Relaxed structures from a DFT study of these cases:
- the reaction C4H9S* → C4H8 + S* + H* at a full inhibitor layer of butanethiol (bound by BuSH + OH* → C4H9S* + H2O; 3.0 per nm²) on hydroxylated monoclinic ZrO2(-111), with 4.5 bridging OH per nm²
- the reaction C4H9S* + H* → BuSH at a full inhibitor layer of butanethiol (bound by BuSH + OH* → C4H9S* + H2O; 3.0 per nm²) on hydroxylated monoclinic ZrO2(-111), with 4.5 bridging OH per nm²

They can include metastable forms and reference structures, such as a clean host or a free molecule. Learned potentials proposed many of the starting structures, and made any amorphous part.

A slab (C12H34O74S3Zr36), relaxed in r2SCAN+rVV10 with the first 45 atoms held:
159
Lattice="11.9703 0 0 -4.9808 11.1149 0 0 0 30" pbc="T T F"
H 0.136 2.003 6.001
H 6.455 5.707 6.001
H 0.808 9.414 6
H 7.439 2.711 6.131
H 1.79 6.416 6.131
H -3.862 10.115 6.135
O -0.314 2.757 6.399
O 6.005 6.461 6.4
O 0.357 10.167 6.4
O 7.946 3.331 6.665
O 2.297 7.037 6.664
O -3.355 10.739 6.665
O 10.665 0.424 7.316
O 5.014 4.129 7.315
O -0.636 7.834 7.316
O 4.149 0.677 7.63
O 8.146 0.699 7.563
Zr 9.684 2.355 7.648
O -1.501 4.382 7.631
O 2.496 4.404 7.561
Zr 4.033 6.059 7.648
O -3.155 8.109 7.562
O 4.819 8.087 7.63
Zr -1.617 9.764 7.648
Zr 3.741 2.632 8.046
Zr -1.91 6.337 8.046
Zr 4.411 10.042 8.046
Zr 6.226 0.108 8.101
Zr 0.575 3.813 8.1
Zr 6.894 7.518 8.101
O 1.751 2.014 8.175
O 8.07 5.719 8.178
O 2.42 9.424 8.178
Zr 0.501 0.4 8.405
Zr 6.821 4.106 8.405
Zr 1.17 7.811 8.405
O 5.89 2.14 8.743
O 0.24 5.845 8.743
O 6.559 9.55 8.743
O -0.659 2.231 9.026
O 5.661 5.936 9.027
O 0.01 9.641 9.027
O 8.57 3.07 9.241
O 2.919 6.775 9.241
O -2.731 10.48 9.241
O 3.793 2.99 9.995
O -1.859 6.721 9.984
O 4.472 10.415 9.99
O 6.676 0.188 10.324
O 1.026 3.881 10.304
O 7.348 7.601 10.304
O 0.241 0.311 10.538
O 6.563 4.009 10.541
O 0.913 7.734 10.544
Zr 5.541 2.031 10.848
Zr -0.093 5.745 10.847
Zr 6.227 9.431 10.858
O -1.399 4.174 11.048
O 4.917 7.877 11.039
O 4.25 0.465 11.084
Zr -0.272 2.318 11.132
Zr 6.062 6.029 11.138
Zr 0.393 9.74 11.197
Zr 8.626 3.586 11.272
Zr 2.972 7.246 11.275
Zr -2.687 10.952 11.268
O 9.729 1.73 11.417
O 4.1 5.43 11.413
O -1.56 9.149 11.428
Zr 8.443 0.133 11.567
Zr 2.776 3.869 11.582
Zr -2.884 7.552 11.595
O 1.785 1.865 11.891
O 8.104 5.581 11.88
O 2.469 9.266 11.894
O 1.649 5.69 12.049
O 7.292 1.979 12.102
O -4.003 9.4 12.086
O -1.103 6.656 12.43
O 4.584 2.954 12.467
O 5.234 10.343 12.467
O 6.104 6.529 13.135
O -0.259 2.729 13.156
O 0.481 10.192 13.245
O 8.927 3.627 13.431
O 3.286 7.324 13.473
O -2.388 11.07 13.462
O 8.13 0.027 13.685
O 2.441 3.754 13.667
O -3.199 7.456 13.704
Zr 1.51 1.778 14.052
Zr 2.232 9.119 14.058
Zr 7.688 2.038 14.18
Zr 7.768 5.547 14.192
Zr 2.075 5.747 14.342
Zr -3.567 9.484 14.337
O 0.205 0.24 14.386
Zr 4.56 3.309 14.43
Zr -1.098 6.971 14.393
O 0.923 7.573 14.398
Zr 5.218 10.709 14.435
O 6.599 3.827 14.493
O 0.069 5.16 14.487
Zr -1.28 3.594 14.643
O 5.777 1.448 14.714
Zr 5.164 7.244 14.749
O 6.448 8.962 14.669
O -1.472 8.978 14.773
Zr -0.667 11.014 14.77
O 4.127 5.293 14.904
O 9.577 1.698 15.081
O 3.302 1.796 15.121
O 4.008 9.144 15.146
O -2.339 5.403 15.168
O 6.707 6.376 15.634
O 0.409 2.744 15.721
H 0.95 3.414 16.181
S 1.07 9.883 16.384
H 7.486 0.725 16.548
S -2.762 10.2 16.682
H 6.162 10.623 16.799
S 2.077 5.686 16.879
H 0.259 7.256 16.93
H -0.326 5.583 17.134
H 0.982 1.103 17.205
C 2.142 11.081 17.249
H 5.724 2.374 17.377
C 0.444 6.299 17.437
H 4.552 1.064 17.461
H 4.632 8.708 17.563
H 3.011 10.509 17.582
C 1.052 0.112 17.65
H 7.161 8.531 17.662
C 6.651 10.614 17.786
C 5.313 1.6 18.039
C 6.608 9.193 18.332
H 11.028 0.164 18.417
C 6.427 0.637 18.426
C 5.188 8.671 18.506
H 1.503 0.215 18.641
H 3.856 2.936 18.933
C 0.382 6.523 18.944
H 5.182 7.636 18.852
H 1.265 8.473 18.878
H 7.19 1.18 18.998
H 1.048 10.979 19.093
C 4.647 2.251 19.242
H -0.635 6.854 19.188
H 4.625 9.267 19.231
H 2.396 7.193 19.258
H 7.136 9.17 19.292
H 0.536 5.568 19.459
C 1.382 7.551 19.457
H 5.369 2.819 19.834
H 4.204 1.496 19.896
C 1.209 7.838 20.941
H 0.218 8.248 21.151
H 1.95 8.556 21.299
H 1.319 6.926 21.534

A slab (C12H36O74S4Zr36), relaxed in r2SCAN+rVV10 with the first 45 atoms held:
162
Lattice="11.9703 0 0 -4.9808 11.1149 0 0 0 30" pbc="T T F"
H 0.136 2.003 6.001
H 6.455 5.707 6.001
H 0.808 9.414 6
H 7.439 2.711 6.131
H 1.79 6.416 6.131
H -3.862 10.115 6.135
O -0.314 2.757 6.399
O 6.005 6.461 6.4
O 0.357 10.167 6.4
O 7.946 3.331 6.665
O 2.297 7.037 6.664
O -3.355 10.739 6.665
O 10.665 0.424 7.316
O 5.014 4.129 7.315
O -0.636 7.834 7.316
O 4.149 0.677 7.63
O 8.146 0.699 7.563
Zr 9.684 2.355 7.648
O -1.501 4.382 7.631
O 2.496 4.404 7.561
Zr 4.033 6.059 7.648
O -3.155 8.109 7.562
O 4.819 8.087 7.63
Zr -1.617 9.764 7.648
Zr 3.741 2.632 8.046
Zr -1.91 6.337 8.046
Zr 4.411 10.042 8.046
Zr 6.226 0.108 8.101
Zr 0.575 3.813 8.1
Zr 6.894 7.518 8.101
O 1.751 2.014 8.175
O 8.07 5.719 8.178
O 2.42 9.424 8.178
Zr 0.501 0.4 8.405
Zr 6.821 4.106 8.405
Zr 1.17 7.811 8.405
O 5.89 2.14 8.743
O 0.24 5.845 8.743
O 6.559 9.55 8.743
O -0.659 2.231 9.026
O 5.661 5.936 9.027
O 0.01 9.641 9.027
O 8.57 3.07 9.241
O 2.919 6.775 9.241
O -2.731 10.48 9.241
O 3.802 3.023 9.987
O -1.857 6.724 9.978
O 4.473 10.442 9.982
O 6.687 0.192 10.325
O 1.023 3.881 10.306
O 7.347 7.596 10.298
O 0.239 0.322 10.544
O 6.572 4.028 10.537
O 0.908 7.734 10.543
Zr 5.559 2.039 10.846
Zr -0.09 5.732 10.84
Zr 6.229 9.438 10.837
O 4.258 0.471 11.024
O -1.404 4.164 11.038
O 4.908 7.865 10.993
Zr 6.036 6.041 11.134
Zr -0.26 2.329 11.203
Zr 0.389 9.754 11.201
Zr 8.632 3.554 11.263
Zr 2.96 7.247 11.26
Zr -2.688 11 11.259
O -1.553 9.156 11.443
O 9.749 1.718 11.462
O 4.111 5.438 11.461
Zr 8.419 0.146 11.573
Zr 2.758 3.851 11.588
Zr -2.873 7.583 11.557
O 1.8 1.888 11.898
O 8.091 5.586 11.892
O 2.461 9.265 11.887
O 1.644 5.688 12.046
O 7.31 2.007 12.104
O -3.992 9.404 12.056
O 4.573 2.933 12.434
O -1.121 6.623 12.416
O 5.156 10.213 12.435
O -0.181 2.854 13.21
O 6.148 6.672 13.173
O 0.501 10.247 13.243
O 8.995 3.689 13.444
O -2.259 11.103 13.385
O 3.3 7.321 13.453
O 8.108 0.048 13.695
O 2.48 3.788 13.687
O -3.186 7.509 13.675
O 0.193 0.166 13.911
Zr 7.9 5.516 14.035
Zr 2.237 9.156 14.036
Zr 1.507 1.742 14.154
Zr 7.754 2.094 14.298
O 6.606 3.937 14.281
O 0.928 7.599 14.256
Zr -3.394 9.564 14.257
Zr 5.25 10.771 14.332
Zr 4.609 3.349 14.366
Zr 2.046 5.743 14.351
Zr -1.065 7.032 14.354
O 0.095 5.207 14.652
Zr 5.022 7.207 14.695
O 5.856 1.529 14.77
O 9.808 1.563 14.782
Zr -1.289 3.632 14.763
O -1.442 9.011 14.793
Zr -0.632 11.093 14.804
O 4.184 5.353 14.899
O 3.413 1.865 15.045
O -2.334 5.542 15.122
O 6.59 9.002 15.09
O 4.089 9.116 15.059
O 0.369 2.641 15.746
O 6.753 6.356 15.703
H 6.761 9.137 16.035
S -3.042 10.92 16.328
S 1.041 9.815 16.365
H 0.412 2.107 16.548
H 7.218 6.599 16.508
H 7.606 0.511 16.682
S 8.753 2.957 16.667
S 2.327 6.071 16.835
H 6.934 4.475 17.122
H 0.277 7.33 17.062
H 0.026 5.568 17.207
H 5.743 2.189 17.307
C 2.141 10.898 17.337
H 9.045 5.858 17.36
H 4.533 0.925 17.491
C 0.661 6.404 17.512
C 7.8 4.135 17.694
H 2.918 10.241 17.733
C 5.318 1.477 18.023
C 8.609 5.318 18.207
C 6.408 0.513 18.467
H 7.423 3.55 18.537
H 6.852 6.544 18.521
H -3.087 8.076 18.587
H 3.891 2.895 18.837
H 9.46 4.955 18.793
H 7.176 1.066 19.023
C 0.66 6.539 19.029
C 7.768 6.267 19.062
H 0.99 8.65 19.063
C 4.673 2.218 19.185
H 2.454 7.699 19.213
H 1.003 10.898 19.165
H -0.385 6.597 19.359
H 1.08 5.629 19.471
C 8.53 7.524 19.463
C 1.411 7.76 19.54
H 5.409 2.81 19.736
H 4.22 1.516 19.89
H 7.417 5.737 19.954
H -2.565 7.271 20.066
H 7.907 8.2 20.051
C 1.342 7.895 21.054
H 0.308 7.989 21.394
H 1.887 8.774 21.405
H 1.772 7.02 21.548

A molecule (C4H8), relaxed in r2SCAN+rVV10:
12
C4H8
C 0.688 -0.887 1.174
C 0.649 -0.278 -0.228
C -0.728 0.149 -0.62
C -1.085 1.389 -0.932
H 1.693 -1.225 1.428
H 0.373 -0.158 1.922
H 0.018 -1.746 1.245
H 1.013 -1.022 -0.946
H 1.328 0.577 -0.287
H -1.482 -0.636 -0.624
H -0.363 2.199 -0.934
H -2.105 1.637 -1.198
